Relaxed surfaces of Al2SiHgSb4 (I-4)

Miller indices refer to the conventional cell with roughly a = 6.2 Å, c = 12.4 Å. A slab's termination, or an adsorbate's site, needn't be the most stable one. Unless it was free, the lattice is the bulk crystal's, which may come from another functional.

A (001) slab (6 Al, 3 Hg, 12 Sb and 3 Si atoms), relaxed in r2SCAN with the first 14 atoms held:
24
Lattice="6.2 0 0 0 6.2 0 0 0 32.9207" pbc="T T F"
Sb 1.542 1.64 11.752
Sb 4.658 4.56 11.752
Hg 3.1 0 13.354
Al 0 3.1 13.354
Sb 4.74 1.558 14.955
Sb 1.46 4.642 14.955
Si 0 0 16.46
Al 3.1 3.1 16.46
Sb 1.558 1.46 17.965
Sb 4.642 4.74 17.965
Al 3.1 0 19.567
Hg 0 3.1 19.567
Sb 4.56 1.542 21.169
Sb 1.64 4.658 21.169
Hg 0 3.1 8.169
Sb 4.241 1.274 8.67
Sb 1.959 4.926 8.67
Al 0 0 10.185
Si 3.1 3.1 10.235
Si 3.1 3.1 22.707
Al 0 0 22.753
Al 0 3.1 23.176
Sb 1.704 1.534 24.322
Sb 4.496 4.666 24.322

A (001) slab (6 Al, 3 Hg, 12 Sb and 3 Si atoms), relaxed in r2SCAN with the first 12 atoms held:
24
Lattice="6.2 0 0 0 6.2 0 0 0 31.319" pbc="T T F"
Hg 3.1 0 11.752
Al 0 3.1 11.752
Sb 4.74 1.558 13.354
Sb 1.46 4.642 13.354
Si 0 0 14.859
Al 3.1 3.1 14.859
Sb 1.558 1.46 16.364
Sb 4.642 4.74 16.364
Al 3.1 0 17.965
Hg 0 3.1 17.965
Sb 4.56 1.542 19.567
Sb 1.64 4.658 19.567
Sb 4.089 1.101 7.129
Sb 2.117 5.102 7.127
Al 0.002 0 8.567
Si 3.101 3.101 8.644
Sb 1.5 1.667 10.149
Sb 4.701 4.535 10.148
Al 0.008 0.036 21.063
Si 3.133 3.106 21.069
Sb 1.617 1.594 22.615
Sb 4.534 4.699 22.619
Al 0.352 3.551 23.745
Hg 2.081 5.352 24.021

A (102) slab (10 Al, 5 Hg, 20 Sb and 5 Si atoms), relaxed in r2SCAN with the first 8 atoms held:
40
Lattice="6.2 0 0 0 17.5555 0 0 0 23.1954" pbc="T T F"
Sb 1.46 8.743 11.54
Sb 1.542 13.269 11.539
Sb 1.64 17.532 11.529
Al 3.1 2.199 11.569
Al 3.1 6.588 11.569
Hg 3.1 10.977 11.569
Si 3.1 15.366 11.569
Sb 1.558 4.364 11.667
Sb 1.651 4.333 6.705
Sb 1.316 13.039 6.88
Sb 1.193 0.309 6.975
Sb 1.251 8.754 7.147
Hg 2.476 15.466 7.592
Al 2.663 6.563 7.717
Si 2.625 2.246 7.763
Al 2.63 10.974 7.837
Hg 0.234 4.387 9.191
Al 0.115 13.217 9.242
Sb 4.616 2.218 9.365
Sb 4.689 6.615 9.382
Si 6.159 8.766 9.397
Sb 4.802 10.978 9.373
Sb 4.617 15.316 9.41
Al 6.165 17.517 9.377
Sb 4.693 2.219 13.719
Al 6.186 13.28 13.742
Sb 4.618 15.456 13.697
Si 6.138 4.397 13.757
Sb 4.674 6.553 13.772
Al 0.052 8.705 13.831
Sb 4.798 10.971 13.801
Hg 0.33 0.047 14.033
Si 2.701 11.05 15.165
Al 2.598 2.135 15.416
Al 2.645 15.433 15.438
Hg 2.51 6.503 15.548
Sb 1.442 13.119 16.027
Sb 1.046 4.215 16.084
Sb 1.459 9.043 16.094
Sb 1.584 17.535 16.568

A (121) slab (8 Al, 4 Hg, 16 Sb and 4 Si atoms), relaxed in r2SCAN with the first 13 atoms held:
32
Lattice="7.6045 0 0 -0.0221 11.6064 0 0 0 24.6811" pbc="T T F"
Sb 5.054 5.898 10.473
Al 2.527 4.973 10.776
Sb 3.865 9.952 11.05
Hg 1.253 9.118 11.452
Sb 2.46 2.441 11.734
Si 0 1.656 12.129
Sb 1.258 6.574 12.552
Al 6.33 5.801 12.805
Sb 7.582 10.87 13.179
Al 5.055 9.946 13.482
Sb 6.415 3.318 13.756
Hg 3.802 2.484 14.158
Sb 4.988 7.414 14.44
Sb 3.63 8.935 7.222
Sb 2.777 0.109 7.58
Sb 1.861 4.815 8.15
Al 1.667 7.404 8.13
Al 0.454 11.418 8.831
Sb 7.343 8.931 8.938
Hg 6.952 4.436 9.087
Si 4.91 8.313 9.438
Sb 6.397 1.66 9.809
Al 3.801 0.76 9.999
Si 2.508 6.589 14.854
Sb 3.843 11.574 15.236
Al 1.363 10.591 15.563
Al 0.604 2.991 15.7
Sb 2.796 4.338 16.136
Hg 6.641 8.368 16.444
Si 5.86 10.871 16.637
Sb 1.729 8.201 16.741
Sb 0.196 0.806 17.228

A (110) slab (6 Al, 3 Hg, 12 Sb and 3 Si atoms), relaxed in r2SCAN with the first 8 atoms held:
24
Lattice="7.6045 0 0 -2.5496 7.1644 0 0 0 25.3673" pbc="T T F"
Sb 3.797 2.771 11.524
Hg 3.802 0 11.582
Al -1.275 3.582 11.582
Sb -1.36 6.24 11.64
Sb 0.001 2.612 13.705
Si 0 0 13.774
Al 2.527 3.582 13.774
Sb 2.595 6.288 13.843
Sb -1.485 6.579 6.906
Sb 3.475 2.748 7.136
Hg 5.955 3.936 7.671
Al 3.372 0.188 7.812
Sb 2.599 6.172 9.331
Al -2.459 7.143 9.316
Si 2.53 3.558 9.382
Sb 0.068 2.687 9.466
Sb -1.272 6.295 15.87
Sb 3.762 2.679 16.004
Al 1.262 7.164 16.021
Hg -1.097 3.451 16.135
Al 7.225 0.331 17.564
Si 2.085 3.792 17.559
Sb 2.359 6.256 18.339
Sb 0.043 2.751 18.674

A (103) slab (12 Al, 6 Hg, 24 Sb and 6 Si atoms), relaxed in r2SCAN with the first 18 atoms held:
48
Lattice="11.6064 0 0 3.312 11.9496 0 0 0 24.6131" pbc="T T F"
Al 9.13 3.903 10.584
Al 10.786 9.878 10.584
Sb 11.569 4.827 11.105
Sb 13.225 10.802 11.105
Al 1.67 2.754 11.445
Al 3.326 8.729 11.445
Sb 4.15 3.768 11.84
Sb 5.806 9.743 11.84
Hg 5.818 1.604 12.307
Hg 7.474 7.579 12.307
Sb 8.405 2.504 12.727
Sb 10.061 8.479 12.727
Si 9.965 0.455 13.168
Si 11.621 6.43 13.168
Sb 0.803 1.293 13.553
Sb 2.459 7.267 13.553
Al 4.162 5.28 14.029
Al 5.818 11.255 14.029
Sb 5.245 3.801 7.593
Sb 5.277 8.883 7.835
Sb 9.741 3.088 8.042
Sb 10.298 8.902 8.118
Al 7.302 2.399 8.6
Al 7.731 8.391 8.834
Al 4.241 1.737 8.869
Hg 11.593 6.753 9.128
Sb 1.802 1.004 9.235
Sb 3.374 7.213 9.208
Hg 10.417 0.796 9.271
Si 6.352 10.599 9.513
Sb 6.238 0.291 9.847
Si 4.976 5.192 9.791
Sb 7.435 5.957 10.106
Sb 5.073 0.004 14.49
Sb 6.65 5.947 14.453
Al 8.596 4.181 14.862
Al 10.243 10.003 14.918
Hg 3.11 9.225 15.384
Sb 12.659 11.209 15.39
Sb 10.786 5.645 15.533
Si 7.179 8.055 15.622
Si 5.308 2.16 15.813
Hg 12.219 2.631 16.151
Sb 3.363 3.747 16.227
Sb 5.564 9.896 16.372
Al 9.748 1.714 16.483
Sb 9.517 8.029 16.671
Sb 7.447 3.003 17.04

A (211) slab (8 Al, 4 Hg, 16 Sb and 4 Si atoms), relaxed in r2SCAN with the first 12 atoms held:
32
Lattice="7.6045 0 0 0.0221 11.6064 0 0 0 24.788" pbc="T T F"
Hg 1.275 2.489 10.523
Sb 6.267 3.366 10.818
Si 0.022 9.95 11.199
Sb 5.166 10.788 11.466
Al 6.352 5.806 11.876
Sb 3.819 6.535 12.236
Al 5.077 1.661 12.552
Sb 2.55 2.533 12.983
Hg 3.824 9.122 13.229
Sb 1.212 10 13.525
Si 2.55 4.978 13.905
Sb 0.089 5.815 14.172
Sb 4.562 1.172 7.487
Sb 3.306 8.365 7.796
Sb 2.203 4.346 8.412
Hg 5.796 7.805 8.502
Al 3.789 10.709 9.033
Al 6.392 0.981 9.315
Sb 1.174 11.389 9.424
Si 3.9 2.79 9.466
Al 2.618 6.612 9.764
Sb 0.131 7.494 10.34
Al 1.238 0.795 14.669
Sb 6.248 1.504 14.991
Al 0.33 8.281 15.277
Si 4.587 11.215 15.518
Hg 5.804 4.284 15.58
Sb 5.39 8.851 15.735
Sb 3.249 4.882 16.41
Al 3.359 7.52 16.622
Sb 2.514 0.117 16.976
Sb 1.503 9.078 17.582

A (211) slab (8 Al, 4 Hg, 16 Sb and 4 Si atoms), relaxed in r2SCAN with the first 12 atoms held:
32
Lattice="7.6045 0 0 0.0221 11.6064 0 0 0 24.788" pbc="T T F"
Hg 1.275 2.489 10.523
Sb 6.267 3.366 10.818
Si 0.022 9.95 11.199
Sb 5.166 10.788 11.466
Al 6.352 5.806 11.876
Sb 3.819 6.535 12.236
Al 5.077 1.661 12.552
Sb 2.55 2.533 12.983
Hg 3.824 9.122 13.229
Sb 1.212 10 13.525
Si 2.55 4.978 13.905
Sb 0.089 5.815 14.172
Sb 4.585 1.165 7.49
Sb 3.319 8.37 7.781
Sb 2.21 4.369 8.426
Hg 5.811 7.807 8.488
Al 3.78 10.707 9.04
Al 6.369 0.9 9.361
Si 3.971 2.857 9.394
Sb 1.178 11.39 9.421
Al 2.631 6.643 9.767
Sb 0.133 7.49 10.337
Al 1.232 0.796 14.672
Sb 6.237 1.484 14.979
Al 0.306 8.284 15.269
Si 4.53 11.176 15.381
Hg 5.802 4.265 15.563
Sb 5.399 8.854 15.82
Sb 3.25 4.872 16.404
Al 3.344 7.514 16.595
Sb 2.533 0.103 16.951
Sb 1.493 9.074 17.561
